Relaxed crystal structures

CuGa5Se4 (I-4), relaxed in r2SCAN+rVV10:
{"group": "I-4", "cell": {"a": 9.212, "c": 5.757}, "sites": [["Cu", "2a", 0, 0, 0], ["Ga", "8g", 0.1802, 0.0899, 0.2205], ["Ga", "2c", 0, 0.5, 0.25], ["Se", "8g", 0.4057, 0.1926, 1.001]]}

CuGa3Se5 (P1), relaxed in r2SCAN+rVV10:
{"group": "P1", "cell": {"a": 5.491, "b": 6.761, "c": 6.7, "alpha": 79.88, "beta": 65.86, "gamma": 66.02}, "sites": [["Cu", "1a", 0.6, 0.2, 0.6], ["Ga", "1a", 0.2263, 0.4007, 0.1869], ["Ga", "1a", 0.8339, 0.6116, 0.8018], ["Ga", "1a", 0.3956, 0.8222, 0.3998], ["Se", "1a", 0.1516, 0.2886, 0.9049], ["Se", "1a", 0.7594, 0.505, 0.5016], ["Se", "1a", 0.3466, 0.7247, 0.0875], ["Se", "1a", 0.9619, 0.9213, 0.7144], ["Se", "1a", 0.5856, 0.1026, 0.2803]]}

CuGa3Se5 (C222), relaxed in r2SCAN+rVV10:
{"group": "C222", "cell": {"a": 5.473, "b": 27.901, "c": 5.47}, "sites": [["Ga", "2a", 0, 0, 0], ["Ga", "2c", 0.5, 0, 0.5], ["Cu", "4h", 0, 0.093, 0.5], ["Ga", "4g", 0, 0.1922, 0], ["Ga", "4h", 0, 0.3083, 0.5], ["Se", "8l", 0.2665, 0.0525, 0.2336], ["Se", "8l", 0.2587, 0.1433, 0.7598], ["Se", "4k", 0.25, 0.25, 0.2517]]}

CuIn3Se5 (P21), relaxed in r2SCAN+rVV10:
{"group": "P2_1", "cell": {"a": 7.031, "b": 6.707, "c": 10.817, "beta": 109.57}, "sites": [["Cu", "2a", 0.9334, 0, 0.1831], ["In", "2a", 0.3382, -0.0061, 0], ["In", "2a", 0.5077, -0.0081, 0.3864], ["In", "2a", 0.1364, -0.0202, 0.6141], ["Se", "2a", 0.3181, 0.3788, 0.0116], ["Se", "2a", 0.9652, 0.3553, 0.1964], ["Se", "2a", 0.4993, 0.3859, 0.3811], ["Se", "2a", 0.1287, 0.3789, 0.6162], ["Se", "2a", 0.7573, 0.3334, 0.8073]]}

CuIn3Se5 (Pm), relaxed in r2SCAN+rVV10:
{"group": "Pm", "cell": {"a": 7.034, "b": 8.148, "c": 16.381, "beta": 89.88}, "sites": [["Se", "1a", 0, 0, 0], ["Se", "1b", 0.0268, 0.5, 0.0061], ["Se", "2c", 0.4815, 0.2696, 0.0059], ["In", "1a", 0.3448, 0, 0.0628], ["Cu", "1b", 0.3328, 0.5, 0.0748], ["In", "2c", 0.8247, 0.2594, 0.0573], ["Se", "1a", 0.3314, 0, 0.2235], ["Se", "1b", 0.3293, 0.5, 0.2202], ["Se", "2c", 0.8279, 0.2489, 0.2183], ["In", "1a", 0.6708, 0, 0.31], ["In", "1b", 0.6608, 0.5, 0.3058], ["In", "2c", 0.1564, 0.257, 0.3107], ["Se", "1a", -0.0024, 0, 0.3983], ["Se", "1b", -0.0155, 0.5, 0.4002], ["Se", "2c", 0.4956, 0.2491, 0.3978], ["Cu", "1a", -0.0039, 0, 0.5433], ["Cu", "1b", -0.0167, 0.5, 0.5452], ["In", "2c", 0.5037, 0.2412, 0.5559], ["Se", "1a", 0.3024, 0, 0.6112], ["Se", "1b", 0.3061, 0.5, 0.6024], ["Se", "2c", 0.8555, 0.2483, 0.5978], ["Cu", "1a", 0.3317, 0, 0.7583], ["In", "1b", 0.3184, 0.5, 0.7673], ["In", "2c", 0.8366, 0.2393, 0.7584], ["Se", "1a", 0.6429, 0, 0.8177], ["Se", "1b", 0.6689, 0.5, 0.8201], ["Se", "2c", 0.1737, 0.2315, 0.8189]]}

Cu5In17Se28 (P1), relaxed in r2SCAN+rVV10:
{"group": "P1", "cell": {"a": 10.696, "b": 10.722, "c": 13.196, "alpha": 89.75, "beta": 90.65, "gamma": 119.97}, "sites": [["In", "1a", 0, 0, 0], ["Cu", "1a", 0.7957, 0.9563, 0.1991], ["Cu", "1a", 0.1044, 0.8195, 0.1969], ["Cu", "1a", 0.244, 0.2486, 0.1969], ["Cu", "1a", 0.8599, 0.758, 0.7752], ["Cu", "1a", 1.0088, 0.2102, 0.7747], ["In", "1a", 0.3772, 0.6734, 0.1765], ["In", "1a", 0.5051, 0.089, 0.1693], ["In", "1a", 0.6555, 0.5364, 0.1652], ["In", "1a", 0.9577, 0.3949, 0.1678], ["In", "1a", 0.7255, 0.3504, 0.7901], ["In", "1a", 0.1386, 0.6196, 0.7955], ["In", "1a", 0.2835, 0.0526, 0.7884], ["In", "1a", 0.4394, 0.4821, 0.7962], ["In", "1a", 0.5839, 0.9153, 0.8006], ["In", "1a", 0.0428, 0.0065, 0.4825], ["In", "1a", 0.1885, 0.4266, 0.4836], ["In", "1a", 0.3322, 0.8636, 0.4835], ["In", "1a", 0.4765, 0.2948, 0.4771], ["In", "1a", 0.6304, 0.7273, 0.4896], ["In", "1a", 0.7718, 0.1509, 0.4857], ["In", "1a", 0.9109, 0.5898, 0.4802], ["Se", "1a", 0.7059, 0.3377, 0.0956], ["Se", "1a", 0.8742, 0.7924, 0.1415], ["Se", "1a", 1.001, 0.1798, 0.1421], ["Se", "1a", 0.1393, 0.6473, 0.1052], ["Se", "1a", 0.2535, 0.0505, 0.1227], ["Se", "1a", 0.4006, 0.4624, 0.1046], ["Se", "1a", 0.5852, 0.9127, 0.1066], ["Se", "1a", 0.3827, 0.672, 0.3787], ["Se", "1a", 0.5264, 0.1017, 0.3725], ["Se", "1a", 0.6663, 0.5329, 0.3685], ["Se", "1a", 0.8024, 0.9581, 0.3761], ["Se", "1a", 0.9523, 0.3925, 0.3705], ["Se", "1a", 0.1011, 0.8209, 0.3741], ["Se", "1a", 0.24, 0.2451, 0.374], ["Se", "1a", 0.7174, 0.3429, 0.5908], ["Se", "1a", 0.8627, 0.7671, 0.5976], ["Se", "1a", 1.0052, 0.2013, 0.5974], ["Se", "1a", 0.1465, 0.6237, 0.5975], ["Se", "1a", 0.2915, 0.0579, 0.594], ["Se", "1a", 0.4351, 0.4859, 0.5978], ["Se", "1a", 0.5718, 0.914, 0.6011], ["Se", "1a", 0.3855, 0.673, 0.8777], ["Se", "1a", 0.5285, 0.1076, 0.874], ["Se", "1a", 0.6894, 0.5505, 0.8675], ["Se", "1a", 0.8445, 0.9661, 0.8304], ["Se", "1a", 0.9579, 0.3713, 0.8666], ["Se", "1a", 0.0828, 0.815, 0.8625], ["Se", "1a", 0.2239, 0.24, 0.8602]]}
